Relaxed structures from a DFT study of an O vacancy near the interface of Al2O3 on GaN(0001)

They can include metastable forms and reference structures, such as a clean host or a free molecule. Learned potentials proposed many of the starting structures, and made any amorphous part.

A periodic cell (Al52Ga75H4N75O78, charge +1, net moment 1 μB), relaxed in r2SCAN:
284
Lattice="11.4785 0 0 -0.4415 11.47 0 -0.3313 -0.3754 23.6772" pbc="T T T"
N 5.627 3.247 0.006
N 8.764 2.465 0.136
N 2.54 4.015 0.074
N 10.975 4.79 0.131
N 7.888 5.505 0.058
N 0.802 10.094 0.056
N 6.556 0.175 0.245
N 0.357 1.693 0.201
N 4.769 6.269 0.204
N 6.981 8.555 0.165
N 3.919 9.365 0.22
N 1.702 7.066 0.265
N 10.068 7.843 0.292
N 9.174 10.892 0.272
Ga 5.185 1.491 0.696
Ga 2.18 2.203 0.703
Ga 7.381 3.748 0.703
Ga 10.501 3.013 0.782
Ga 4.327 4.467 0.762
Ga 1.246 5.246 0.806
Ga 9.6 6.012 0.812
Ga 6.578 6.754 0.792
Ga 3.496 7.572 0.844
Ga 0.363 8.36 0.844
Ga 5.687 9.831 0.839
Ga 2.562 10.639 0.757
Ga 10.978 11.347 0.804
Ga 8.318 0.733 0.858
Ga 8.703 9.089 0.889
N 5.201 1.442 2.682
N 2.126 2.203 2.678
N 10.516 2.973 2.732
N 7.412 3.731 2.696
N 4.32 4.487 2.725
N 1.241 5.263 2.75
N 6.546 6.787 2.749
N 2.552 10.623 2.719
N 10.963 11.375 2.747
N 8.302 0.691 2.784
N 9.627 6.018 2.761
N 3.449 7.561 2.776
N 0.366 8.329 2.777
N 8.736 9.092 2.812
N 5.663 9.855 2.775
Ga 3.445 0.937 3.346
Ga 5.654 3.215 3.343
Ga 6.522 0.184 3.375
Ga 0.367 1.698 3.36
Ga 8.74 2.482 3.378
Ga 2.561 3.975 3.363
Ga 10.955 4.75 3.388
Ga 7.856 5.499 3.372
Ga 4.777 6.269 3.365
Ga 1.684 7.041 3.4
Ga 10.07 7.804 3.395
Ga 6.969 8.568 3.412
Ga 3.882 9.358 3.377
Ga 0.806 10.112 3.403
Ga 9.189 10.884 3.403
N 6.524 0.174 5.326
N 3.43 0.928 5.308
N 0.351 1.687 5.321
N 8.742 2.462 5.337
N 5.65 3.216 5.306
N 2.547 3.975 5.324
N 10.947 4.741 5.343
N 7.856 5.508 5.326
N 4.77 6.28 5.32
N 1.67 7.032 5.349
N 10.066 7.799 5.348
N 3.875 9.349 5.33
N 0.788 10.096 5.349
N 6.971 8.58 5.357
N 9.185 10.874 5.352
Ga 5.192 1.438 5.948
Ga 4.322 4.49 5.926
Ga 3.442 7.557 5.944
Ga 11.393 -0.093 5.98
Ga 8.289 0.674 5.968
Ga 2.109 2.192 5.966
Ga 10.51 2.957 5.974
Ga 7.41 3.729 5.96
Ga 1.228 5.247 5.979
Ga 9.617 6.013 5.966
Ga 6.538 6.787 5.955
Ga 0.349 8.31 5.983
Ga 8.748 9.084 5.973
Ga 5.641 9.864 5.962
Ga 2.55 10.619 5.967
N -0.083 -0.111 7.938
N 8.282 0.657 7.928
N 5.173 1.435 7.9
N 2.094 2.184 7.931
N 10.508 2.944 7.939
N 7.406 3.727 7.918
N 4.315 4.497 7.875
N 9.607 6.002 7.922
N 6.546 6.803 7.905
N 3.435 7.556 7.895
N 0.347 8.292 7.944
N 8.76 9.079 7.927
N 5.634 9.873 7.916
N 2.532 10.608 7.921
N 1.213 5.238 7.953
Ga 8.731 2.439 8.541
Ga 5.625 3.216 8.507
Ga 2.57 3.965 8.525
Ga 4.775 6.284 8.484
Ga 1.689 7.027 8.543
Ga 6.974 8.606 8.517
Ga 3.868 9.344 8.526
Ga 6.501 0.192 8.571
Ga 3.421 0.912 8.561
Ga 0.336 1.658 8.592
Ga 10.905 4.734 8.579
Ga 7.844 5.515 8.561
Ga 10.056 7.772 8.565
Ga 0.783 10.072 8.584
Ga 9.187 10.868 8.566
N 5.606 3.227 10.446
N 4.791 6.302 10.412
N 6.456 0.244 10.54
N 3.382 0.894 10.523
N 8.723 2.437 10.487
N 2.597 3.955 10.49
N 7.815 5.516 10.535
N 1.719 6.985 10.529
N 10.053 7.735 10.527
N 6.981 8.658 10.46
N 3.857 9.349 10.471
N 9.203 10.875 10.518
N 0.317 1.623 10.581
N 10.876 4.726 10.573
N 0.782 10.002 10.562
Ga 7.37 3.702 11.034
Ga 1.227 5.185 11.009
Ga 2.094 2.187 11.125
Ga 10.46 2.907 11.131
Ga 4.364 4.547 11.061
Ga 6.516 6.855 11.074
Ga 3.498 7.564 11.073
Ga 0.355 8.188 11.128
Ga 8.768 9.1 11.07
Ga 5.62 9.908 11.079
Ga 8.265 0.654 11.178
Ga 5.093 1.513 11.187
Ga 2.532 10.574 11.154
Ga 9.537 6.003 11.281
Ga -0.524 11.279 11.255
H 8.32 0.57 12.709
O 6.618 7.379 12.842
O 7.253 3.332 12.858
O 4.758 4.785 12.915
O 1.149 4.966 12.858
O 3.895 7.495 12.878
O 9.102 8.976 12.929
O 5.321 9.964 12.91
O 4.597 2.012 12.978
O 1.776 2.345 12.955
O 0.264 7.75 13.04
O 2.553 10.719 13.046
O 10.376 2.944 13.099
O -0.288 10.801 13.102
O 9.087 6.148 13.163
Al 5.559 3.333 13.748
Al 8.163 7.669 13.685
Al 0.52 3.513 13.766
Al 5.31 8.345 13.803
Al 10.682 9.015 13.845
Al 8.673 2.919 13.864
Al 4.033 6.067 13.915
Al 0.882 6.333 13.94
Al 4.117 10.8 13.97
Al 1.179 11.058 14.226
Al 2.953 2.29 14.306
O 8.56 1.328 14.723
O 2.458 6.238 14.785
O -0.226 5.234 14.881
O 6.985 8.641 14.857
O 5.454 0.462 14.982
O 4.073 3.561 14.992
Al 9.401 5.736 14.952
O 5.125 6.835 15.04
O 4.185 9.33 15.003
O 0.601 9.482 15.031
O 2.996 0.645 15.112
O 8.945 4.031 15.149
O 9.712 7.693 15.099
O 1.329 2.88 15.243
O 6.619 2.98 15.211
Al 10.041 0.667 15.396
O 9.458 10.365 15.497
Al 6.926 1.175 15.587
O 7.572 5.97 15.643
O 0.427 0.379 15.655
Al 7.896 9.648 16.018
Al 6.521 7.309 16.121
Al 7.433 4.248 16.249
Al -0.361 10.174 16.289
Al 4.405 0.816 16.496
Al 2.497 6.576 16.538
O 7.137 11.097 16.552
O 10.297 1.782 16.703
Al 0.681 2.071 16.742
Al 4.284 3.934 16.721
Al -0.037 5.201 16.699
Al 4.05 9.085 16.706
O 9.79 5.861 16.944
O 0.829 6.671 16.914
Al 9.652 7.646 17.07
O 7.971 8.247 17.087
O 6.046 1.443 17.188
O 3.72 2.344 17.304
O 5.894 4.51 17.321
O 5.365 8.028 17.34
O 3.209 5.214 17.414
O 3.884 10.711 17.396
O 0.293 3.704 17.509
O 10.612 9.099 17.516
O 8.467 3.887 17.746
Al 9.407 2.475 18.037
Al 6.999 0.35 18.092
O 1.382 1.425 18.247
O 8.435 1.14 18.68
Al 9.075 5.389 18.701
O 1.904 10.045 18.944
O 9.716 7.255 18.986
Al 3.427 2.382 19.07
Al 5.142 7.625 19.069
Al 5.936 4.629 19.158
O 5.749 10.768 19.23
Al 10.201 9.309 19.264
Al 3.764 10.548 19.306
O -0.654 11.036 19.336
Al 1.515 0.062 19.381
O 10.486 2.25 19.425
Al 0.354 3.458 19.359
O 2.216 3.681 19.445
O 10.721 4.975 19.406
Al 2.953 5.345 19.409
O 4.699 5.966 19.402
O 3.76 8.641 19.35
O 8.609 10.169 19.422
O 1.678 6.624 19.486
Al 9.816 0.52 19.678
O 3.403 0.723 19.691
O 4.917 3.26 19.679
O 7.552 5.226 19.705
Al 1.946 8.432 19.704
Al -0.168 6.669 19.816
Al 7.003 9.762 19.912
O 6.532 8.114 19.956
O 0.129 8.502 20.052
O 1.525 -0.171 21.27
O 0.537 3.612 21.292
O 3.068 5.179 21.33
O 3.879 10.561 21.295
O 9.325 0.66 21.411
O 6.762 2.082 21.368
O 10.785 6.313 21.545
O 2.017 8.613 21.53
O 3.473 2.338 21.606
Al 5.287 2.954 21.612
O 8.975 3.87 21.589
O 5.829 4.78 21.581
Al 3.193 0.493 21.699
Al 7.616 5.145 21.678
O 8.034 6.933 21.735
O 10.017 9.271 21.68
O 7.194 9.801 21.675
Al 2.256 3.666 21.848
O 4.842 7.643 21.758
Al 0.507 9.63 21.804
Al 8.366 2.153 21.937
Al 10.624 4.516 21.929
Al 6.64 8.082 21.905
Al 4.504 5.902 22.028
Al 9.645 7.527 22.148
Al 3.648 8.979 22.051
Al 8.752 10.493 22.13
H 6.264 -0.23 22.901
H 0.015 1.288 22.857
H 1.379 6.728 22.922
N 3.125 0.523 23.673

A periodic cell (Al52Ga75H4N75O78, charge +2), relaxed in r2SCAN:
284
Lattice="11.4785 0 0 -0.4415 11.47 0 -0.3313 -0.3754 23.6772" pbc="T T T"
N 7.866 5.498 0.043
N 0.793 10.088 0.038
N 8.748 2.453 0.115
N 2.534 4.002 0.051
N 10.961 4.781 0.128
N 6.534 0.171 0.233
N 0.335 1.689 0.193
N 4.748 6.266 0.188
N 6.953 8.555 0.163
N 3.894 9.362 0.194
N 1.682 7.061 0.26
N 10.037 7.843 0.305
N 9.162 10.899 0.273
Ga 5.154 1.481 0.67
Ga 2.152 2.202 0.704
Ga 7.361 3.736 0.684
Ga 10.478 3.009 0.784
Ga 4.31 4.465 0.754
Ga 1.233 5.238 0.8
Ga 9.583 6.005 0.812
Ga 6.557 6.75 0.79
Ga 3.474 7.572 0.838
Ga 0.34 8.356 0.843
Ga 5.658 9.829 0.837
Ga 2.539 10.628 0.755
Ga 10.967 11.34 0.807
Ga 8.296 0.729 0.855
Ga 8.676 9.095 0.893
N 5.175 1.443 2.659
N 2.103 2.204 2.672
N 10.493 2.973 2.73
N 7.388 3.729 2.676
N 4.299 4.488 2.714
N 1.223 5.261 2.744
N 6.524 6.786 2.744
N 2.531 10.622 2.714
N 10.945 11.373 2.746
N 8.278 0.691 2.78
N 9.604 6.016 2.759
N 3.429 7.562 2.769
N 0.344 8.33 2.775
N 8.711 9.094 2.813
N 5.637 9.854 2.77
Ga 3.422 0.937 3.341
Ga 5.631 3.214 3.334
Ga 6.497 0.184 3.369
Ga 0.345 1.696 3.361
Ga 8.716 2.483 3.373
Ga 2.541 3.976 3.365
Ga 10.935 4.751 3.389
Ga 7.832 5.498 3.369
Ga 4.754 6.271 3.366
Ga 1.662 7.042 3.399
Ga 10.046 7.806 3.396
Ga 6.945 8.569 3.415
Ga 3.859 9.357 3.381
Ga 0.785 10.11 3.408
Ga 9.168 10.884 3.405
N 6.501 0.177 5.321
N 3.409 0.932 5.303
N 0.33 1.687 5.321
N 8.72 2.467 5.331
N 5.629 3.222 5.298
N 2.525 3.98 5.328
N 10.925 4.749 5.346
N 7.83 5.514 5.324
N 4.744 6.287 5.323
N 1.646 7.04 5.349
N 3.852 9.352 5.335
N 10.042 7.807 5.35
N 6.947 8.584 5.36
N 0.765 10.099 5.353
N 9.164 10.875 5.353
Ga 5.171 1.444 5.941
Ga 4.302 4.496 5.927
Ga 11.369 -0.092 5.987
Ga 8.27 0.678 5.961
Ga 2.087 2.194 5.966
Ga 10.49 2.96 5.968
Ga 7.389 3.736 5.957
Ga 1.206 5.259 5.983
Ga 9.591 6.023 5.969
Ga 6.514 6.793 5.961
Ga 3.413 7.563 5.953
Ga 0.324 8.315 5.993
Ga 8.723 9.088 5.984
Ga 5.618 9.867 5.968
Ga 2.526 10.624 5.969
N -0.11 -0.11 7.948
N 8.27 0.665 7.92
N 5.156 1.447 7.893
N 2.075 2.187 7.936
N 10.492 2.948 7.934
N 7.39 3.739 7.918
N 4.297 4.507 7.882
N 9.577 6.021 7.926
N 6.516 6.813 7.917
N 3.4 7.569 7.912
N 8.728 9.083 7.943
N 5.609 9.881 7.928
N 2.505 10.619 7.923
N 1.19 5.258 7.963
N 0.318 8.303 7.958
Ga 8.715 2.445 8.533
Ga 5.614 3.222 8.502
Ga 2.545 3.975 8.511
Ga 4.743 6.301 8.487
Ga 6.946 8.612 8.54
Ga 3.836 9.36 8.533
Ga 6.492 0.208 8.553
Ga 3.41 0.916 8.558
Ga 0.314 1.657 8.594
Ga 10.873 4.744 8.56
Ga 7.818 5.528 8.569
Ga 1.653 7.05 8.577
Ga 10.03 7.787 8.595
Ga 0.76 10.079 8.601
Ga 9.159 10.869 8.582
N 5.606 3.237 10.45
N 4.746 6.325 10.427
N 6.464 0.273 10.514
N 3.392 0.899 10.525
N 8.716 2.446 10.479
N 2.571 3.967 10.481
N 10.836 4.737 10.54
N 6.931 8.664 10.499
N 3.819 9.379 10.488
N 9.164 10.868 10.539
N 0.303 1.616 10.597
N 7.784 5.536 10.554
N 1.675 7.019 10.594
N 10.02 7.757 10.561
N 0.762 10.02 10.575
Ga 7.377 3.711 11.041
Ga 4.343 4.549 11.009
Ga 1.183 5.193 10.977
Ga 5.583 9.963 11.047
Ga 2.093 2.181 11.085
Ga 10.451 2.92 11.108
Ga 6.473 6.864 11.093
Ga 3.466 7.6 11.085
Ga 8.719 9.1 11.134
Ga 8.256 0.673 11.191
Ga 5.108 1.515 11.18
Ga 0.297 8.24 11.234
Ga 2.493 10.602 11.194
Ga 9.518 6.015 11.285
Ga -0.566 11.256 11.273
H 8.314 0.636 12.731
O 0.99 4.938 12.811
O 1.895 2.333 12.928
O 7.324 3.336 12.874
O 4.812 4.79 12.866
O 6.503 7.334 12.915
O 3.961 7.597 12.92
O 5.254 10.156 12.881
O 4.713 1.95 13.017
O 8.932 8.927 12.991
O 10.427 2.933 13.09
O 0.165 7.841 13.127
O -0.384 10.652 13.091
O 2.457 10.784 13.099
O 9.078 6.109 13.184
Al 0.622 3.398 13.667
Al 5.612 3.367 13.709
Al 8.085 7.558 13.732
Al 5.304 8.584 13.714
Al 4.104 6.084 13.813
Al 0.871 6.376 13.826
Al 8.773 2.943 13.884
Al 4.02 11.002 14.017
Al 10.46 9.149 14.067
Al 1.014 11.03 14.242
Al 3.021 2.323 14.329
O 2.476 6.162 14.551
O 8.61 1.363 14.827
O 6.789 8.522 14.942
O 4.173 3.557 14.988
O -0.152 5.531 14.984
Al 9.496 5.769 14.97
O 4.265 9.435 15.043
O 5.609 0.425 15.069
O 0.467 0.748 15.142
O 3.213 0.708 15.156
O 1.491 3.095 15.202
O 6.642 3.115 15.201
O 9.026 4.074 15.172
O 9.516 7.71 15.156
O 0.614 9.537 15.204
O 9.305 10.338 15.341
Al 10.19 0.575 15.359
O 4.766 6.549 15.425
Al 6.965 1.398 15.496
O 7.535 5.968 15.632
Al 7.933 9.474 15.992
Al 3.018 6.503 16.195
Al 6.389 7.187 16.221
Al 7.502 4.287 16.283
Al 4.51 0.928 16.53
O 10.425 1.785 16.637
Al 0.747 2.125 16.561
Al 5.059 9.739 16.574
Al 4.387 3.969 16.71
Al 0.227 5.42 16.71
O 1.364 7.129 16.73
Al 0.792 8.911 16.828
O 6.74 10.513 16.77
O 9.987 5.898 17.015
O 6.318 1.503 17.152
Al 9.494 7.576 17.161
O 7.844 8.111 17.157
O 5.235 8.108 17.35
O 3.903 2.394 17.365
O 5.958 4.579 17.379
O 3.208 5.194 17.355
O 0.403 3.845 17.472
O 10.624 8.873 17.456
O 4.123 10.888 17.523
O 8.554 3.896 17.749
Al 9.513 2.463 17.933
O 1.5 1.356 17.987
Al 7.106 0.3 18.069
O 1.567 9.703 18.272
O 8.607 1.036 18.491
Al 9.108 5.341 18.774
Al 1.575 -0.062 19.042
Al 3.441 2.346 19.096
O 9.648 7.19 19.079
Al 5.028 7.722 19.089
Al 5.92 4.678 19.231
Al 10.256 9.319 19.162
O -0.599 11.018 19.214
O 10.57 2.245 19.348
Al 0.374 3.502 19.328
O 2.22 3.649 19.407
Al 2.921 5.33 19.366
O 4.633 6.03 19.36
O 1.617 6.606 19.415
O 3.702 8.839 19.437
O 8.68 10.122 19.373
Al 4.108 10.668 19.433
O 5.915 10.882 19.385
O 3.367 0.573 19.549
O 10.733 4.958 19.491
Al 9.915 0.519 19.618
Al 1.917 8.424 19.633
O 4.914 3.267 19.7
O 7.563 5.203 19.729
Al -0.218 6.666 19.896
O 6.468 8.14 19.934
Al 7.114 9.719 19.921
O 0.113 8.499 20.049
O 1.585 -0.333 21.072
O 9.351 0.653 21.343
O 6.773 2.085 21.332
O 0.542 3.602 21.283
O 3.053 5.159 21.291
O 3.95 10.619 21.343
O 3.423 2.265 21.482
O 5.81 4.8 21.528
O 2.021 8.603 21.463
Al 5.289 2.941 21.592
O 8.979 3.86 21.582
O 10.779 6.324 21.602
Al 3.125 0.442 21.69
Al 7.612 5.141 21.686
O 8.011 6.936 21.729
O 4.819 7.642 21.733
O 10.038 9.269 21.711
O 7.261 9.762 21.672
Al 2.247 3.639 21.831
Al 0.486 9.587 21.781
Al 8.375 2.143 21.916
Al 10.627 4.504 21.926
Al 6.622 8.077 21.916
Al 4.473 5.9 22.018
Al 3.638 8.988 22.023
Al 8.789 10.504 22.134
Al 9.613 7.538 22.166
H -0.02 1.299 22.849
H 6.243 -0.239 22.89
H 1.354 6.719 22.917
N 3.078 0.514 23.645
N 5.265 2.865 23.637

A periodic cell (Al52Ga75H4N75O78, charge +2), relaxed in HSE06:
284
Lattice="11.4785 0 0 -0.4415 11.47 0 -0.3313 -0.3754 23.6772" pbc="T T T"
N 0.795 10.09 0.047
N 8.751 2.453 0.125
N 2.536 4.001 0.053
N 10.964 4.781 0.134
N 7.868 5.498 0.051
N 6.536 0.171 0.242
N 0.337 1.69 0.203
N 4.749 6.268 0.193
N 6.954 8.556 0.168
N 3.895 9.363 0.194
N 1.683 7.063 0.268
N 10.04 7.843 0.306
N 9.165 10.899 0.275
Ga 5.157 1.481 0.676
Ga 2.154 2.203 0.708
Ga 7.363 3.737 0.688
Ga 10.481 3.01 0.792
Ga 4.31 4.468 0.756
Ga 1.236 5.239 0.804
Ga 9.586 6.005 0.814
Ga 6.558 6.752 0.792
Ga 3.475 7.575 0.841
Ga 0.341 8.357 0.849
Ga 5.658 9.829 0.84
Ga 2.542 10.629 0.758
Ga 10.968 11.342 0.814
Ga 8.299 0.727 0.86
Ga 8.679 9.095 0.893
N 5.176 1.445 2.664
N 2.105 2.206 2.677
N 10.495 2.974 2.737
N 7.388 3.73 2.68
N 4.3 4.489 2.717
N 1.225 5.262 2.748
N 6.524 6.787 2.746
N 2.532 10.623 2.718
N 8.28 0.691 2.784
N 9.606 6.017 2.761
N 3.43 7.564 2.773
N 0.345 8.331 2.78
N 8.712 9.095 2.814
N 5.637 9.855 2.773
N 10.946 11.375 2.751
Ga 3.423 0.938 3.345
Ga 5.632 3.216 3.337
Ga 6.498 0.185 3.371
Ga 0.346 1.698 3.365
Ga 8.717 2.484 3.377
Ga 2.542 3.977 3.368
Ga 10.936 4.753 3.392
Ga 7.834 5.5 3.37
Ga 4.755 6.272 3.368
Ga 1.663 7.044 3.401
Ga 10.047 7.807 3.398
Ga 6.946 8.571 3.416
Ga 3.86 9.358 3.385
Ga 0.786 10.111 3.411
Ga 9.169 10.884 3.408
N 6.501 0.178 5.324
N 3.409 0.933 5.307
N 0.331 1.689 5.324
N 8.72 2.469 5.334
N 5.629 3.223 5.3
N 2.526 3.982 5.331
N 10.925 4.751 5.348
N 7.83 5.516 5.325
N 4.744 6.288 5.326
N 3.852 9.354 5.338
N 1.646 7.042 5.352
N 10.042 7.809 5.352
N 6.947 8.586 5.361
N 0.766 10.101 5.356
N 9.164 10.877 5.356
Ga 5.172 1.446 5.943
Ga 4.302 4.497 5.929
Ga 11.369 -0.09 5.989
Ga 8.271 0.679 5.962
Ga 2.088 2.195 5.968
Ga 10.49 2.962 5.969
Ga 7.389 3.738 5.958
Ga 1.207 5.26 5.985
Ga 9.591 6.025 5.97
Ga 6.514 6.795 5.961
Ga 3.414 7.564 5.955
Ga 0.324 8.316 5.994
Ga 8.723 9.089 5.984
Ga 5.619 9.869 5.969
Ga 2.526 10.625 5.971
N 8.269 0.668 7.921
N 5.156 1.449 7.895
N 2.075 2.189 7.939
N 10.493 2.95 7.934
N 7.389 3.742 7.918
N 4.296 4.509 7.884
N 9.577 6.023 7.927
N 6.515 6.814 7.918
N 3.4 7.571 7.914
N 8.727 9.085 7.943
N 5.608 9.882 7.929
N 2.506 10.621 7.925
N -0.11 -0.108 7.95
N 1.19 5.26 7.964
N 0.318 8.304 7.959
Ga 8.714 2.45 8.529
Ga 5.614 3.224 8.502
Ga 2.544 3.977 8.511
Ga 4.743 6.302 8.488
Ga 6.945 8.614 8.539
Ga 3.836 9.362 8.534
Ga 6.491 0.209 8.552
Ga 3.41 0.918 8.56
Ga 0.314 1.659 8.594
Ga 10.874 4.746 8.56
Ga 7.818 5.53 8.568
Ga 1.652 7.051 8.577
Ga 10.029 7.789 8.592
Ga 0.76 10.081 8.601
Ga 9.158 10.87 8.579
N 5.605 3.24 10.45
N 4.745 6.325 10.428
N 6.462 0.274 10.513
N 3.392 0.902 10.527
N 8.716 2.453 10.473
N 2.57 3.971 10.48
N 10.836 4.74 10.539
N 6.928 8.667 10.498
N 3.816 9.38 10.489
N 9.163 10.869 10.537
N 0.303 1.618 10.599
N 7.781 5.539 10.553
N 1.674 7.02 10.593
N 10.019 7.76 10.558
N 0.763 10.02 10.576
Ga 7.375 3.713 11.04
Ga 4.343 4.549 11.012
Ga 1.182 5.195 10.977
Ga 5.58 9.965 11.047
Ga 2.094 2.185 11.086
Ga 10.45 2.924 11.107
Ga 6.472 6.868 11.091
Ga 3.466 7.6 11.084
Ga 8.717 9.101 11.13
Ga 8.257 0.68 11.179
Ga 5.109 1.517 11.179
Ga 0.296 8.239 11.231
Ga 2.494 10.605 11.197
Ga 9.515 6.019 11.281
Ga -0.567 11.255 11.264
H 8.321 0.664 12.725
O 0.984 4.938 12.811
O 1.907 2.345 12.929
O 7.324 3.337 12.873
O 4.803 4.786 12.873
O 6.498 7.34 12.913
O 3.96 7.593 12.921
O 5.241 10.154 12.88
O 4.722 1.948 13.015
O 8.926 8.924 12.986
O 10.429 2.936 13.088
O 0.162 7.836 13.123
O -0.39 10.638 13.084
O 2.451 10.788 13.108
O 9.072 6.115 13.183
Al 0.626 3.395 13.663
Al 5.611 3.363 13.712
Al 8.079 7.558 13.729
Al 5.297 8.586 13.715
Al 4.104 6.085 13.817
Al 0.865 6.374 13.826
Al 8.772 2.944 13.882
Al 4.018 11.004 14.029
Al 10.448 9.141 14.065
Al 0.997 11.005 14.234
Al 3.023 2.318 14.336
O 2.473 6.159 14.547
O 8.621 1.363 14.822
O 6.785 8.518 14.942
O 4.177 3.549 14.998
O -0.16 5.534 14.982
Al 9.487 5.775 14.971
O 4.271 9.436 15.045
O 5.627 0.414 15.07
O 0.473 0.733 15.138
O 3.24 0.715 15.165
O 1.485 3.083 15.2
O 6.648 3.11 15.199
O 9.019 4.079 15.166
O 9.5 7.715 15.155
O 0.604 9.521 15.205
O 9.308 10.334 15.332
Al 10.195 0.569 15.354
O 4.755 6.549 15.431
Al 6.976 1.394 15.489
O 7.528 5.965 15.64
Al 7.948 9.455 15.983
Al 3.011 6.481 16.194
Al 6.386 7.188 16.221
Al 7.505 4.284 16.285
Al 4.533 0.928 16.532
O 10.432 1.775 16.634
Al 0.751 2.116 16.562
Al 5.079 9.74 16.569
Al 4.396 3.96 16.719
Al 0.216 5.414 16.706
O 1.361 7.114 16.731
Al 0.784 8.895 16.829
O 6.761 10.502 16.765
O 9.982 5.893 17.006
O 6.338 1.492 17.145
Al 9.487 7.563 17.185
O 7.843 8.106 17.158
O 3.923 2.386 17.38
O 5.964 4.568 17.387
O 3.217 5.186 17.36
O 5.244 8.111 17.353
O 0.405 3.842 17.469
O 10.618 8.863 17.462
O 4.145 10.887 17.525
O 8.562 3.887 17.748
Al 9.522 2.454 17.928
O 1.501 1.356 17.99
Al 7.119 0.285 18.061
O 1.558 9.694 18.272
O 8.617 1.027 18.49
Al 9.111 5.324 18.782
Al 1.583 -0.062 19.042
Al 3.451 2.346 19.109
O 9.644 7.163 19.076
Al 5.029 7.726 19.091
Al 5.923 4.677 19.238
Al 10.273 9.335 19.163
O -0.593 11.026 19.222
O 10.573 2.244 19.346
Al 0.38 3.499 19.324
O 2.225 3.647 19.411
Al 2.927 5.328 19.372
O 4.637 6.032 19.361
O 1.621 6.606 19.422
O 3.7 8.84 19.439
O 8.693 10.118 19.392
Al 4.116 10.665 19.432
O 5.927 10.877 19.383
O 3.369 0.568 19.546
O 10.741 4.95 19.487
Al 9.918 0.523 19.626
Al 1.913 8.423 19.636
O 4.916 3.272 19.714
O 7.568 5.188 19.737
Al -0.22 6.658 19.894
O 6.463 8.145 19.944
Al 7.122 9.716 19.928
O 0.108 8.489 20.048
O 1.149 11.134 21.076
O 9.351 0.655 21.349
O 6.777 2.1 21.349
O 0.547 3.605 21.284
O 3.061 5.154 21.293
O 3.952 10.619 21.342
O 3.424 2.26 21.48
O 5.814 4.805 21.537
O 2.018 8.607 21.463
Al 5.293 2.95 21.603
O 8.984 3.86 21.593
O 10.774 6.319 21.599
Al 3.127 0.437 21.694
Al 7.616 5.138 21.695
O 8.011 6.934 21.734
O 4.819 7.643 21.74
O 10.05 9.269 21.722
O 7.27 9.757 21.677
Al 2.251 3.638 21.831
Al 0.491 9.591 21.792
Al 8.376 2.146 21.929
Al 10.632 4.502 21.931
Al 6.623 8.076 21.922
Al 4.477 5.901 22.023
Al 3.636 8.989 22.021
Al 8.796 10.502 22.135
Al 9.615 7.537 22.167
H 6.245 -0.239 22.901
H -0.02 1.3 22.862
H 1.353 6.721 22.928
N 3.081 0.516 23.65
N 5.265 2.867 23.646
